Relaxed point defects in In2SSe (P63mc)

Each is one defect in a periodic cell, named by the atoms that it adds and removes. Nearby atoms may have rearranged, and its site needn't be the most stable one. Unless it was free, the lattice is the bulk crystal's, which may come from another functional.

One interstitial In atom (In29S14Se14, charge -2, atomic moments summing to 0.6 μB), loosely relaxed in r2SCAN+rVV10:
57
Lattice="-7.8854 6.829 0 -9.8567 -3.4145 0 -1.9713 3.4145 16.6238" pbc="T T T"
S -2.184 1.043 1.299
S -13.657 1.079 1.346
S -9.908 1.197 1.4
S -11.73 4.542 1.407
S -6.016 1.144 1.526
S -7.929 4.513 1.49
S -15.759 4.438 2.023
In -7.995 2.244 2.64
In -11.837 2.323 2.567
In -4.012 2.273 2.562
In -9.82 5.741 2.607
In -5.712 -1.129 2.751
In -5.813 5.275 2.813
In -10.648 -0.816 2.899
In -16.442 4.94 4.451
In -11.853 2.337 5.375
In -7.902 2.302 5.425
In -3.94 2.391 5.356
In -9.811 5.793 5.413
In -15.841 2.442 5.641
In -13.949 5.766 5.643
Se -11.827 4.626 6.709
Se -13.762 1.194 6.751
Se -5.915 1.302 6.784
Se -7.955 4.559 6.809
In -9.703 -1.119 6.931
Se -2.18 1.116 6.918
Se -9.904 1.462 6.963
Se -15.449 4.446 7.764
S -7.866 2.209 9.948
S -11.822 2.318 9.937
S -3.911 2.299 9.937
S -9.73 5.638 9.927
S -17.882 5.766 9.928
S -5.854 5.411 9.992
S -13.5 5.842 10.033
In -15.665 4.525 10.539
In -9.876 1.196 11.085
In -7.852 4.454 11.144
In -11.672 4.554 11.14
In -9.91 7.899 11.057
In -13.688 1.099 11.156
In -5.853 1.238 11.152
In -15.733 4.485 13.423
In -9.849 7.888 13.834
In -9.825 1.088 13.862
In -11.744 4.448 13.902
In -7.872 4.457 13.91
In -3.853 4.47 13.922
In -13.757 7.958 13.908
Se -17.62 5.559 14.983
Se -13.84 5.573 14.972
Se -5.866 5.728 14.999
Se -7.87 2.19 15.236
Se -9.814 5.648 15.198
Se -11.758 9.027 15.225
Se -11.745 2.189 15.252

One interstitial Se atom (In28S14Se15, charge +2), relaxed in r2SCAN+rVV10:
57
Lattice="-7.8854 6.829 0 -9.8567 -3.4145 0 -1.9713 3.4145 16.6238" pbc="T T T"
In -9.903 5.583 1.081
S -2.257 1.211 1.157
S -15.597 4.414 1.407
S -9.831 1.088 1.578
S -5.924 1.129 1.636
S -11.981 4.406 1.629
S -7.779 4.466 1.608
S -13.816 1.021 1.658
In -9.889 -1.376 1.891
In -11.834 2.113 2.738
In -5.973 -1.115 2.757
In -7.899 2.208 2.78
In -3.938 2.187 2.842
In -15.734 2.297 2.79
Se -10.387 -2.431 4.29
In -11.746 2.208 5.472
In -7.843 2.295 5.537
In -15.658 2.366 5.539
In -13.832 5.774 5.527
In -3.844 2.282 5.633
In -9.64 6.002 5.992
In -9.81 -1.214 6.559
Se -11.72 4.608 6.576
Se -13.704 1.184 6.859
Se -5.905 1.183 6.872
Se -7.72 4.566 6.872
Se -9.803 1.31 6.977
Se -15.465 4.461 7.123
Se -2.205 1.241 7.453
S -11.84 2.271 9.969
S -7.882 2.252 9.954
S -9.851 5.646 9.96
S -17.718 5.69 9.977
S -13.765 5.684 9.965
S -5.911 5.68 9.981
S -3.97 2.289 10.075
In -5.948 1.108 11.107
In -13.803 1.166 11.127
In -9.864 1.155 11.091
In -15.735 4.547 11.091
In -11.824 4.535 11.109
In -7.882 4.521 11.083
In -9.849 7.927 11.066
In -7.918 4.489 13.843
In -9.725 7.854 13.835
In -9.858 1.107 13.869
In -15.789 4.539 13.863
In -11.838 4.562 13.887
In -3.997 4.657 13.895
In -13.945 7.852 13.867
Se -11.826 9.036 15.008
Se -11.818 2.253 15.198
Se -7.906 2.257 15.216
Se -13.819 5.631 15.226
Se -9.852 5.642 15.205
Se -17.74 5.677 15.197
Se -6.005 5.689 15.17

One interstitial Se atom (In28S14Se15, charge +4), relaxed in r2SCAN+rVV10:
57
Lattice="-7.8854 6.829 0 -9.8567 -3.4145 0 -1.9713 3.4145 16.6238" pbc="T T T"
In -9.878 -0.906 1.023
In -9.919 5.775 1.095
S -7.825 4.458 1.199
S -7.68 -2.009 1.297
S -9.891 1.514 1.454
S -12.049 4.645 1.538
S -5.937 1.232 1.588
S -13.883 1.267 1.666
S -1.836 1.212 2.105
In -15.958 2.559 2.172
In -11.878 2.422 2.721
In -7.876 2.423 2.713
In -4.051 2.406 2.747
In -5.942 -0.944 2.858
Se -7.493 6.396 4.336
In -11.831 2.246 5.446
In -4.018 2.185 5.494
In -7.86 2.289 5.476
In -13.814 5.676 5.645
In -9.751 -1.596 5.753
In -6.018 5.711 6.432
Se -9.844 0.911 6.479
Se -13.708 1.024 6.837
Se -5.946 1.141 6.878
Se -12.033 4.324 7.023
Se -2.07 1.318 7.068
Se -15.645 4.712 7.302
Se -7.828 4.111 7.381
In -9.885 5.622 7.406
S -11.781 2.229 9.927
S -5.916 5.692 9.922
S -7.864 2.169 10.025
S -3.956 2.225 9.965
S -17.734 5.654 9.967
S -13.788 5.662 9.977
S -9.856 5.672 10.052
In -3.934 4.533 10.968
In -9.86 1.084 11.1
In -5.885 1.071 11.133
In -15.77 4.537 11.113
In -11.895 4.46 11.085
In -7.798 4.457 11.081
In -9.854 8.039 11.121
In -4.111 4.648 13.744
In -7.864 4.558 13.847
In -11.832 4.694 13.837
In -9.753 1.098 13.859
In -15.737 4.529 13.898
In -13.882 7.896 13.892
In -9.732 7.922 13.894
Se -11.865 2.282 15.008
Se -11.818 9.16 15.045
Se -7.866 2.318 15.186
Se -17.691 5.706 15.214
Se -13.792 5.667 15.248
Se -9.831 5.657 15.175
Se -5.927 5.687 15.253

One interstitial Se atom (In28S14Se15, charge -2), relaxed in r2SCAN+rVV10:
57
Lattice="-7.8854 6.829 0 -9.8567 -3.4145 0 -1.9713 3.4145 16.6238" pbc="T T T"
S -1.989 1.157 1.53
S -7.878 -2.293 1.555
S -13.81 1.127 1.601
S -5.898 1.144 1.562
S -9.81 1.156 1.569
S -11.825 4.546 1.583
S -7.856 4.536 1.557
In -9.858 -1.142 2.648
In -5.921 -1.132 2.69
In -11.807 2.249 2.689
In -15.77 2.275 2.717
In -7.847 2.278 2.725
In -3.934 2.263 2.725
In -9.819 5.706 2.652
In -9.857 -1.142 5.423
In -9.811 5.695 5.442
In -15.763 2.278 5.496
In -11.783 2.27 5.474
In -7.846 2.273 5.515
In -3.927 2.278 5.515
In -13.778 5.703 5.485
Se -15.786 4.572 6.749
Se -11.78 4.561 6.738
Se -9.831 1.113 6.775
Se -5.889 1.134 6.829
Se -1.941 1.136 6.774
Se -13.771 1.163 6.783
Se -7.878 4.562 6.804
Se -13.83 5.204 9.368
S -11.487 2.313 9.686
S -3.879 2.488 9.745
S -7.864 2.33 9.827
S -10.03 5.833 9.791
S -17.762 5.622 9.896
S -6.032 5.625 9.85
In -13.591 1.412 10.756
In -15.726 4.522 10.938
In -11.917 4.564 10.945
In -8.107 4.616 10.88
In -9.714 1.088 10.959
In -10.007 8.06 10.986
In -5.831 2.407 11.506
S -13.589 6.884 12.245
In -4.196 4.286 13.495
In -9.895 0.954 13.735
In -11.909 4.302 13.731
In -15.737 4.393 13.722
In -7.937 4.373 13.653
In -9.952 7.817 13.778
In -13.782 7.622 14.546
Se -11.94 1.97 14.972
Se -17.734 5.494 15.036
Se -9.947 5.51 15.039
Se -5.991 5.49 15.002
Se -8.021 2.176 15.163
Se -11.757 9.075 15.243
Se -13.821 5.166 15.405

One interstitial Se atom (In28S14Se15, charge +1, atomic moments summing to 0.6 μB), relaxed in r2SCAN+rVV10:
57
Lattice="-7.8854 6.829 0 -9.8567 -3.4145 0 -1.9713 3.4145 16.6238" pbc="T T T"
S -2.222 1.023 1.267
S -15.639 4.412 1.339
S -9.857 1.189 1.44
S -13.818 1.055 1.618
S -5.952 1.113 1.603
S -11.907 4.484 1.682
S -7.882 4.529 1.677
In -9.898 -1.27 1.85
In -9.905 5.708 2.568
In -6.03 -1.157 2.718
In -11.83 2.147 2.72
In -7.918 2.199 2.737
In -15.739 2.297 2.733
In -3.939 2.2 2.761
Se -10.352 -1.75 4.359
In -9.691 6.037 5.443
In -11.764 2.215 5.478
In -7.909 2.277 5.509
In -15.7 2.379 5.5
In -13.903 5.753 5.504
In -3.843 2.253 5.557
Se -11.745 4.644 6.503
Se -7.869 4.645 6.682
Se -13.751 1.146 6.795
Se -5.948 1.19 6.815
In -9.847 -1.163 6.926
Se -9.841 1.409 7.079
Se -15.478 4.419 7.146
Se -10.145 7.843 7.3
S -7.856 2.231 9.944
S -17.713 5.658 9.938
S -13.742 5.655 9.942
S -11.827 2.233 9.955
S -3.944 2.256 9.977
S -9.825 5.607 9.952
S -5.895 5.626 9.951
In -9.866 7.893 11.048
In -9.841 1.14 11.08
In -5.903 1.09 11.09
In -15.707 4.494 11.051
In -11.803 4.5 11.095
In -7.858 4.496 11.095
In -3.931 4.518 11.112
In -15.755 4.493 13.831
In -9.822 7.899 13.826
In -9.808 1.063 13.867
In -11.82 4.523 13.878
In -7.867 4.485 13.864
In -3.954 4.474 13.886
In -13.784 7.899 13.861
Se -17.718 5.611 15.147
Se -11.8 2.211 15.151
Se -7.85 2.217 15.175
Se -13.806 5.629 15.171
Se -9.826 5.641 15.16
Se -5.909 5.652 15.157
Se -11.79 9.009 15.153

One interstitial Se atom (In28S14Se15, charge +3, atomic moments summing to 0.6 μB), relaxed in r2SCAN+rVV10:
57
Lattice="-7.8854 6.829 0 -9.8567 -3.4145 0 -1.9713 3.4145 16.6238" pbc="T T T"
S -7.83 4.361 1.124
In -9.903 5.705 1.135
In -9.853 -0.964 1.209
S -7.663 -2.096 1.299
S -9.903 1.464 1.518
S -13.805 1.186 1.621
S -5.943 1.219 1.633
S -12.034 4.59 1.595
In -15.91 2.421 2.127
S -1.854 1.124 2.174
In -11.889 2.368 2.822
In -7.884 2.425 2.784
In -4.063 2.387 2.826
In -5.956 -0.977 2.869
Se -7.369 6.027 4.295
In -9.719 -1.48 5.131
In -3.983 2.248 5.58
In -11.784 2.274 5.567
In -7.926 2.342 5.562
In -13.873 5.715 5.651
In -5.998 5.774 6.489
Se -9.848 0.939 6.595
Se -13.701 1.082 6.936
Se -5.946 1.182 6.883
Se -1.872 1.388 6.878
Se -12.053 4.429 7.032
Se -15.839 4.835 7.128
In -9.888 5.734 7.308
Se -7.858 4.197 7.439
S -11.784 2.242 9.928
S -13.801 5.673 9.948
S -5.899 5.721 9.93
S -7.878 2.173 10.031
S -3.957 2.244 9.964
S -17.746 5.679 9.979
S -9.882 5.714 10.026
In -13.785 1.133 10.984
In -7.822 4.489 11.028
In -9.874 1.104 11.123
In -5.888 1.078 11.118
In -11.902 4.484 11.066
In -15.774 4.567 11.105
In -9.862 8.049 11.126
In -7.861 4.548 13.799
In -11.845 4.648 13.835
In -4.077 4.649 13.769
In -9.8 1.126 13.889
In -15.734 4.538 13.89
In -13.883 7.896 13.88
In -9.758 7.915 13.897
Se -11.88 2.282 15.107
Se -9.828 5.629 15.141
Se -11.832 9.154 15.057
Se -7.867 2.323 15.173
Se -17.699 5.701 15.198
Se -13.787 5.673 15.241
Se -5.943 5.684 15.225

One interstitial Se atom (In28S14Se15, charge -1, atomic moments summing to 0.5 μB), relaxed in r2SCAN+rVV10:
57
Lattice="-7.8854 6.829 0 -9.8567 -3.4145 0 -1.9713 3.4145 16.6238" pbc="T T T"
S -2.005 1.171 1.528
S -7.893 4.546 1.541
S -7.912 -2.283 1.551
S -13.848 1.145 1.575
S -9.839 1.154 1.564
S -5.932 1.152 1.558
S -11.857 4.556 1.558
In -9.853 5.718 2.641
In -9.88 -1.133 2.661
In -5.956 -1.125 2.684
In -15.806 2.281 2.701
In -11.84 2.254 2.668
In -7.885 2.291 2.709
In -3.965 2.282 2.694
In -9.883 -1.139 5.433
In -11.829 2.284 5.448
In -9.857 5.707 5.423
In -15.796 2.296 5.473
In -7.9 2.294 5.487
In -3.949 2.295 5.473
In -13.81 5.698 5.475
Se -11.814 4.564 6.733
Se -9.881 1.129 6.753
Se -1.983 1.14 6.757
Se -13.812 1.169 6.755
Se -5.925 1.157 6.767
Se -15.807 4.577 6.754
Se -7.913 4.581 6.77
Se -13.79 5.51 9.478
S -3.782 2.339 9.649
S -8.046 2.298 9.66
S -11.74 2.195 9.815
S -5.933 5.604 9.83
S -17.736 5.588 9.896
S -9.902 5.696 9.853
In -13.751 1.132 10.909
In -15.665 4.52 10.919
In -11.903 4.515 10.92
In -7.938 4.517 10.92
In -9.811 1.055 10.956
In -5.906 1.93 10.973
In -9.921 7.943 10.989
S -13.565 6.917 12.495
In -9.81 0.994 13.734
In -15.657 4.444 13.709
In -11.896 4.426 13.713
In -7.891 4.417 13.693
In -3.961 4.404 13.699
In -9.901 7.86 13.768
In -13.762 7.715 14.777
Se -11.801 2.099 15.017
Se -17.673 5.53 15.006
Se -5.927 5.528 15.011
Se -9.895 5.561 15.017
Se -8.014 2.254 15.218
Se -11.657 9.118 15.288
Se -13.785 5.192 15.456

One interstitial S atom (In28S15Se14, charge +2), loosely relaxed in r2SCAN+rVV10:
57
Lattice="-7.8854 6.829 0 -9.8567 -3.4145 0 -1.9713 3.4145 16.6238" pbc="T T T"
In -9.91 5.575 1.063
S -2.218 1.202 1.221
S -15.654 4.418 1.43
S -13.819 1.004 1.64
S -9.836 1.02 1.623
S -5.923 1.121 1.628
S -11.989 4.391 1.601
S -7.795 4.452 1.606
In -9.907 -1.42 2.122
In -5.982 -1.132 2.737
In -11.838 2.108 2.725
In -7.905 2.193 2.772
In -3.951 2.178 2.845
In -15.72 2.267 2.759
S -10.366 -2.388 4.398
In -11.759 2.24 5.463
In -7.845 2.318 5.528
In -15.67 2.389 5.512
In -13.834 5.806 5.508
In -3.859 2.311 5.642
In -9.613 6.07 5.93
Se -11.694 4.659 6.52
In -9.824 -1.193 6.599
Se -13.717 1.22 6.85
Se -7.735 4.601 6.844
Se -5.917 1.203 6.874
Se -9.815 1.337 6.964
Se -15.466 4.484 7.095
Se -2.224 1.255 7.452
S -7.875 2.253 9.944
S -11.834 2.269 9.952
S -9.843 5.649 9.956
S -17.713 5.684 9.97
S -13.763 5.68 9.957
S -5.914 5.676 9.972
S -3.965 2.284 10.074
In -5.947 1.105 11.102
In -13.8 1.167 11.109
In -9.859 1.156 11.079
In -15.728 4.539 11.089
In -11.816 4.532 11.099
In -7.879 4.519 11.085
In -9.845 7.925 11.071
In -9.722 7.842 13.843
In -9.867 1.097 13.862
In -15.782 4.52 13.87
In -11.828 4.537 13.88
In -7.905 4.48 13.852
In -3.981 4.654 13.88
In -13.939 7.834 13.867
Se -11.825 9.033 14.998
Se -11.817 2.242 15.194
Se -7.908 2.238 15.208
Se -13.806 5.614 15.222
Se -9.849 5.629 15.207
Se -17.732 5.665 15.196
Se -5.984 5.668 15.179

One interstitial S atom (In28S15Se14, charge +4), loosely relaxed in r2SCAN+rVV10:
57
Lattice="-7.8854 6.829 0 -9.8567 -3.4145 0 -1.9713 3.4145 16.6238" pbc="T T T"
S -9.859 -3.383 0.041
S -5.914 1.168 1.535
S -11.765 4.572 1.548
S -8.036 -2.36 1.593
S -9.885 1.092 1.563
S -1.82 1.066 1.621
S -13.836 1.2 1.582
S -7.891 4.727 1.597
In -5.888 -1.149 2.562
In -7.925 2.284 2.592
In -3.927 2.316 2.596
In -11.822 2.295 2.707
In -9.842 -1.07 2.894
In -15.735 2.253 2.89
In -9.901 5.663 2.886
In -7.919 2.388 5.435
In -13.863 5.619 5.412
In -11.81 2.301 5.488
In -3.831 2.252 5.457
In -9.829 -1.124 5.664
In -9.856 5.684 5.654
In -5.919 5.691 5.663
Se -5.919 1.143 6.552
Se -13.744 1.085 6.777
Se -9.818 1.218 6.802
Se -11.917 4.571 6.801
Se -1.973 1.145 6.891
Se -7.89 4.525 6.912
Se -15.726 4.574 6.901
S -11.818 2.268 9.887
S -3.957 2.268 9.918
S -17.745 5.69 9.915
S -7.824 2.266 10
S -9.857 5.645 9.979
S -5.946 5.713 9.985
S -13.796 5.7 10.104
In -13.796 1.142 10.99
In -9.851 1.139 10.998
In -9.867 7.959 10.996
In -5.859 1.181 11.135
In -11.808 4.476 11.058
In -7.884 4.539 11.137
In -15.833 4.566 11.08
In -9.819 1.151 13.776
In -3.996 4.581 13.769
In -9.856 7.904 13.774
In -15.716 4.483 13.914
In -7.89 4.535 13.927
In -11.805 4.634 13.902
In -13.876 7.918 13.981
Se -11.828 2.139 15.233
Se -17.836 5.73 15.197
Se -9.856 5.707 15.24
Se -5.894 5.656 15.237
Se -11.713 9.172 15.211
Se -7.925 2.247 15.254
Se -13.798 5.636 15.276

One interstitial S atom (In28S15Se14, charge -2), relaxed in r2SCAN+rVV10:
57
Lattice="-7.8854 6.829 0 -9.8567 -3.4145 0 -1.9713 3.4145 16.6238" pbc="T T T"
S -7.855 -2.223 1.537
S -13.733 1.117 1.51
S -9.876 1.224 1.51
S -11.894 4.516 1.52
S -2.043 1.164 1.562
S -7.88 4.5 1.555
S -5.918 1.144 1.684
In -5.908 -1.18 2.747
In -9.871 -1.1 2.737
In -15.737 2.282 2.738
In -11.832 2.282 2.737
In -7.935 2.287 2.747
In -9.876 5.676 2.746
In -3.924 2.326 2.752
S -7.866 6.837 4.129
In -7.933 2.293 5.541
In -3.912 2.315 5.541
In -13.798 5.64 5.546
In -9.87 -1.079 5.559
In -15.699 2.255 5.554
In -11.821 2.273 5.572
In -9.898 5.649 5.554
Se -5.921 1.144 6.778
Se -2.016 1.14 6.891
Se -7.869 4.519 6.896
Se -15.76 4.583 6.909
Se -13.717 1.096 6.97
Se -9.857 1.218 6.969
Se -11.9 4.515 6.957
S -7.874 2.262 9.946
S -17.745 5.69 9.948
S -9.849 5.694 9.943
S -5.908 5.692 9.938
S -11.825 2.276 9.961
S -3.948 2.267 9.956
S -13.797 5.701 9.954
In -9.853 1.139 11.071
In -5.913 1.138 11.092
In -7.88 4.544 11.052
In -15.771 4.553 11.06
In -11.826 4.561 11.067
In -3.946 4.55 11.068
In -9.86 7.967 11.073
In -15.765 4.541 13.848
In -7.878 4.546 13.835
In -9.849 1.135 13.859
In -11.818 4.543 13.85
In -3.944 4.542 13.855
In -13.796 7.959 13.872
In -9.85 7.955 13.862
Se -11.823 2.265 15.158
Se -7.877 2.279 15.162
Se -17.728 5.682 15.158
Se -13.788 5.672 15.153
Se -9.841 5.671 15.157
Se -5.913 5.678 15.155
Se -11.815 9.097 15.167

One interstitial S atom (In28S15Se14, charge +1, atomic moments summing to 0.6 μB), loosely relaxed in r2SCAN+rVV10:
57
Lattice="-7.8854 6.829 0 -9.8567 -3.4145 0 -1.9713 3.4145 16.6238" pbc="T T T"
S -2.209 1.047 1.315
S -15.663 4.421 1.34
S -9.868 1.133 1.539
S -13.818 1.051 1.571
S -5.937 1.121 1.635
S -11.925 4.475 1.663
S -7.888 4.537 1.671
In -9.91 -1.306 2
In -9.927 5.692 2.555
In -6.043 -1.169 2.716
In -11.872 2.154 2.725
In -7.909 2.22 2.75
In -15.725 2.292 2.726
In -3.936 2.235 2.771
S -10.025 -2.111 4.348
In -9.667 6.068 5.409
In -11.813 2.248 5.489
In -7.898 2.324 5.512
In -15.7 2.404 5.492
In -13.9 5.756 5.505
In -3.87 2.306 5.577
Se -11.73 4.671 6.498
In -9.843 -1.183 6.719
Se -7.871 4.674 6.69
Se -13.765 1.174 6.845
Se -5.943 1.204 6.804
Se -9.849 1.362 6.996
Se -2.238 1.058 7.242
Se -15.479 4.444 7.154
S -7.862 2.235 9.946
S -9.834 5.618 9.946
S -17.719 5.654 9.928
S -13.749 5.66 9.949
S -11.829 2.239 9.956
S -3.946 2.253 9.976
S -5.899 5.631 9.96
In -9.845 1.124 11.071
In -5.907 1.095 11.094
In -15.723 4.503 11.054
In -11.806 4.506 11.097
In -7.871 4.501 11.093
In -3.932 4.517 11.111
In -9.861 7.902 11.05
In -15.764 4.495 13.836
In -9.838 7.899 13.833
In -9.824 1.071 13.862
In -11.825 4.518 13.88
In -7.884 4.489 13.868
In -3.954 4.484 13.887
In -13.793 7.907 13.867
Se -17.731 5.617 15.146
Se -11.808 2.214 15.158
Se -7.863 2.22 15.177
Se -13.808 5.632 15.172
Se -9.839 5.642 15.175
Se -5.918 5.648 15.157
Se -11.8 9.021 15.16

One interstitial S atom (In28S15Se14, charge +3, atomic moments summing to 0.7 μB), loosely relaxed in r2SCAN+rVV10:
57
Lattice="-7.8854 6.829 0 -9.8567 -3.4145 0 -1.9713 3.4145 16.6238" pbc="T T T"
S -9.573 -2.679 0.067
S -14.026 1.223 1.589
S -10.088 1.154 1.586
S -6.13 1.235 1.59
S -11.97 4.603 1.563
S -8.086 4.595 1.615
S -8.307 -2.166 1.685
S -2.25 1.242 1.781
In -5.96 -1.011 2.682
In -12.031 2.336 2.727
In -8.142 2.294 2.743
In -15.979 2.223 2.812
In -4.229 2.404 2.796
In -10.037 5.731 2.772
In -10.237 -0.935 2.985
In -11.998 2.308 5.515
In -8.111 2.314 5.529
In -14.037 5.696 5.502
In -4.141 2.337 5.605
In -10.033 5.733 5.562
In -6.098 5.74 5.604
In -10.067 -1.055 5.739
Se -6.138 1.141 6.776
Se -12.049 4.602 6.78
Se -8.075 4.579 6.842
Se -2.204 1.149 6.89
Se -13.96 1.199 6.858
Se -10.056 1.253 6.928
Se -15.941 4.593 6.887
S -11.656 2.206 9.935
S -7.647 2.228 9.884
S -3.77 2.177 9.918
S -17.567 5.556 9.887
S -5.769 5.605 9.934
S -13.601 5.616 9.972
S -9.694 5.593 9.99
In -9.627 1.04 10.884
In -13.641 1.043 10.98
In -15.589 4.46 11.028
In -5.733 1.074 11.086
In -11.655 4.444 11.07
In -7.714 4.457 11.094
In -9.691 7.894 11.055
In -9.393 0.93 13.634
In -15.485 4.407 13.821
In -3.862 4.387 13.763
In -9.626 7.934 13.848
In -7.684 4.477 13.893
In -11.616 4.723 13.885
In -13.612 7.901 13.89
Se -11.469 2.102 14.899
Se -17.436 5.593 15.086
Se -7.705 2.191 15.193
Se -13.621 5.621 15.231
Se -5.666 5.59 15.198
Se -9.615 5.673 15.223
Se -11.607 9.035 15.198

In in place of one Se atom (In29S14Se13, charge +1), relaxed in r2SCAN+rVV10:
56
Lattice="-7.8854 6.829 0 -9.8567 -3.4145 0 -1.9713 3.4145 16.6238" pbc="T T T"
S -7.939 -2.206 1.637
S -9.87 1.257 1.619
S -2.038 1.265 1.618
S -11.868 4.683 1.604
S -5.955 1.305 1.651
S -13.865 1.271 1.754
S -7.943 4.676 1.83
In -5.964 -1.043 2.742
In -9.908 -1.031 2.753
In -11.799 2.428 2.778
In -9.986 5.861 2.832
In -7.95 2.332 2.884
In -3.955 2.365 2.855
In -15.811 2.454 2.955
In -9.892 -1.037 5.549
In -13.822 5.802 5.549
In -11.849 2.39 5.572
In -3.966 2.369 5.63
In -9.913 5.805 5.613
In -15.803 2.39 5.711
In -7.908 2.36 5.651
Se -13.8 1.24 6.905
Se -9.908 1.226 6.881
Se -5.932 1.219 6.91
Se -1.981 1.247 6.902
Se -7.953 4.649 6.917
Se -15.8 4.711 6.89
Se -11.886 4.652 6.89
S -17.725 5.671 9.741
S -11.788 2.221 9.855
S -7.808 2.204 9.887
S -3.913 2.235 9.918
S -5.888 5.641 9.874
S -13.749 5.68 9.883
S -9.836 5.659 9.939
In -15.775 4.546 10.903
In -13.764 1.11 10.994
In -9.81 1.069 10.956
In -11.822 4.481 10.993
In -7.852 4.48 10.99
In -9.776 7.976 10.988
In -5.859 1.092 11.092
In -16.03 4.788 13.677
In -9.736 0.8 13.766
In -11.904 4.355 13.764
In -7.903 4.406 13.759
In -3.874 4.533 13.779
In -9.532 8.172 13.801
In -13.662 7.882 13.892
Se -9.912 5.679 14.913
Se -5.948 5.793 14.933
Se -11.666 2.075 15.1
Se -7.865 2.141 15.119
Se -13.887 5.529 15.076
Se -11.667 9.115 15.139
In -8.001 7.255 16.489

In in place of one Se atom (In29S14Se13, charge +3), relaxed in r2SCAN+rVV10:
56
Lattice="-7.8854 6.829 0 -9.8567 -3.4145 0 -1.9713 3.4145 16.6238" pbc="T T T"
S -9.868 1.145 1.512
S -5.934 1.105 1.493
S -2.013 1.177 1.507
S -11.782 4.563 1.49
S -13.96 1.247 1.599
S -15.777 4.386 1.601
S -7.741 4.648 1.607
In -5.867 -1.166 2.646
In -9.898 -1.132 2.655
In -7.873 2.244 2.652
In -11.814 2.317 2.66
In -4.001 2.273 2.652
In -9.853 5.748 2.661
In -15.767 2.285 3.116
In -7.878 2.302 5.45
In -9.838 -1.151 5.454
In -11.851 2.282 5.463
In -3.948 2.293 5.452
In -13.804 5.689 5.451
In -9.843 5.676 5.463
In -5.914 5.69 5.87
Se -9.858 1.145 6.712
Se -5.92 1.146 6.736
Se -1.972 1.137 6.727
Se -11.839 4.561 6.749
Se -13.712 1.08 6.879
Se -7.979 4.499 6.882
Se -15.763 4.662 6.873
S -17.757 5.688 9.834
S -11.844 2.294 9.94
S -7.838 2.267 9.962
S -3.96 2.279 9.987
S -13.758 5.699 9.982
S -9.856 5.669 9.981
S -5.925 5.664 9.955
In -9.855 1.12 10.909
In -15.795 4.567 10.91
In -9.837 7.977 10.97
In -13.797 1.148 11.093
In -5.904 1.127 11.148
In -11.818 4.535 11.125
In -7.889 4.531 11.107
In -9.841 1.269 13.72
In -15.68 4.468 13.724
In -9.931 7.93 13.797
In -11.8 4.516 13.929
In -7.89 4.531 13.898
In -3.942 4.581 13.884
In -13.787 7.927 13.94
Se -11.761 2.188 15.225
Se -7.926 2.21 15.219
Se -13.86 5.606 15.211
Se -9.83 5.729 15.224
Se -5.944 5.735 15.207
Se -11.781 9.137 15.209
In -17.781 5.708 16.352

In in place of one Se atom (In29S14Se13, charge -1), relaxed in r2SCAN+rVV10:
56
Lattice="-7.8854 6.829 0 -9.8567 -3.4145 0 -1.9713 3.4145 16.6238" pbc="T T T"
S -9.907 1.148 1.635
S -5.955 1.167 1.641
S -11.871 4.588 1.641
S -13.887 1.19 1.714
S -2.02 1.174 1.653
S -7.95 -2.246 1.777
S -7.926 4.584 1.768
In -9.941 -1.084 2.835
In -5.93 -1.089 2.799
In -11.851 2.317 2.773
In -7.937 2.254 2.8
In -3.99 2.289 2.793
In -9.934 5.736 2.812
In -15.817 2.31 2.957
In -9.919 -1.116 5.613
In -11.848 2.301 5.562
In -7.913 2.274 5.581
In -3.973 2.276 5.578
In -13.815 5.717 5.578
In -9.903 5.709 5.594
In -5.947 5.706 5.714
Se -13.795 1.135 6.891
Se -2.021 1.142 6.909
Se -9.895 1.169 6.89
Se -5.946 1.156 6.89
Se -7.953 4.543 6.902
Se -15.802 4.613 6.9
Se -11.874 4.56 6.89
S -17.827 5.684 9.809
S -11.851 2.243 9.859
S -7.831 2.26 9.885
S -3.975 2.294 9.87
S -9.845 5.634 9.877
S -13.745 5.683 9.875
S -5.933 5.662 9.86
In -15.816 4.571 10.91
In -9.85 1.12 10.986
In -11.807 4.5 11.019
In -7.891 4.526 11.048
In -3.967 4.55 11.024
In -5.882 1.116 11.061
In -9.922 7.934 11.087
In -16.1 4.938 13.644
In -9.438 0.844 13.743
In -11.761 4.337 13.798
In -7.847 4.578 13.843
In -3.954 4.598 13.818
In -13.613 7.877 13.854
In -9.519 7.943 13.895
Se -11.58 1.963 15.015
Se -13.802 5.514 14.996
Se -5.937 5.972 14.996
Se -7.689 2.3 15.107
Se -9.906 5.583 15.116
Se -11.708 9.144 15.091
In -17.843 5.748 16.12

In in place of one Se atom (In29S14Se13, charge +2, atomic moments summing to 0.6 μB), loosely relaxed in r2SCAN+rVV10:
56
Lattice="-7.8854 6.829 0 -9.8567 -3.4145 0 -1.9713 3.4145 16.6238" pbc="T T T"
S -7.938 -2.195 1.615
S -9.869 1.275 1.59
S -2.039 1.292 1.596
S -5.955 1.369 1.606
S -11.859 4.69 1.551
S -13.912 1.26 1.718
S -7.868 4.663 1.755
In -9.905 -1.01 2.739
In -5.957 -1.016 2.68
In -11.806 2.439 2.727
In -9.952 5.865 2.748
In -7.95 2.341 2.869
In -3.96 2.366 2.861
In -15.807 2.484 2.964
In -9.898 -1.025 5.533
In -11.874 2.39 5.529
In -13.828 5.835 5.494
In -9.88 5.79 5.544
In -7.912 2.369 5.641
In -3.974 2.373 5.635
In -15.804 2.4 5.72
Se -11.883 4.673 6.808
Se -13.796 1.246 6.899
Se -9.93 1.244 6.851
Se -5.944 1.218 6.902
Se -1.983 1.221 6.859
Se -15.788 4.738 6.86
Se -7.956 4.655 6.907
S -17.732 5.658 9.771
S -11.799 2.238 9.9
S -7.803 2.198 9.922
S -3.918 2.244 9.95
S -5.89 5.638 9.905
S -13.743 5.669 9.936
S -9.841 5.655 9.951
In -9.818 1.063 10.928
In -15.779 4.541 10.902
In -13.77 1.117 11.038
In -11.803 4.494 11.049
In -7.86 4.484 11.012
In -9.792 7.963 10.992
In -5.852 1.091 11.129
In -16.01 4.7 13.703
In -9.756 0.896 13.76
In -11.893 4.355 13.83
In -7.9 4.379 13.779
In -3.869 4.496 13.828
In -9.575 8.09 13.821
In -13.672 7.857 13.927
Se -9.872 5.637 15.004
Se -5.961 5.727 15.003
Se -13.907 5.505 15.113
Se -11.681 2.067 15.156
Se -7.869 2.119 15.154
Se -11.665 9.076 15.176
In -7.958 7.318 16.462
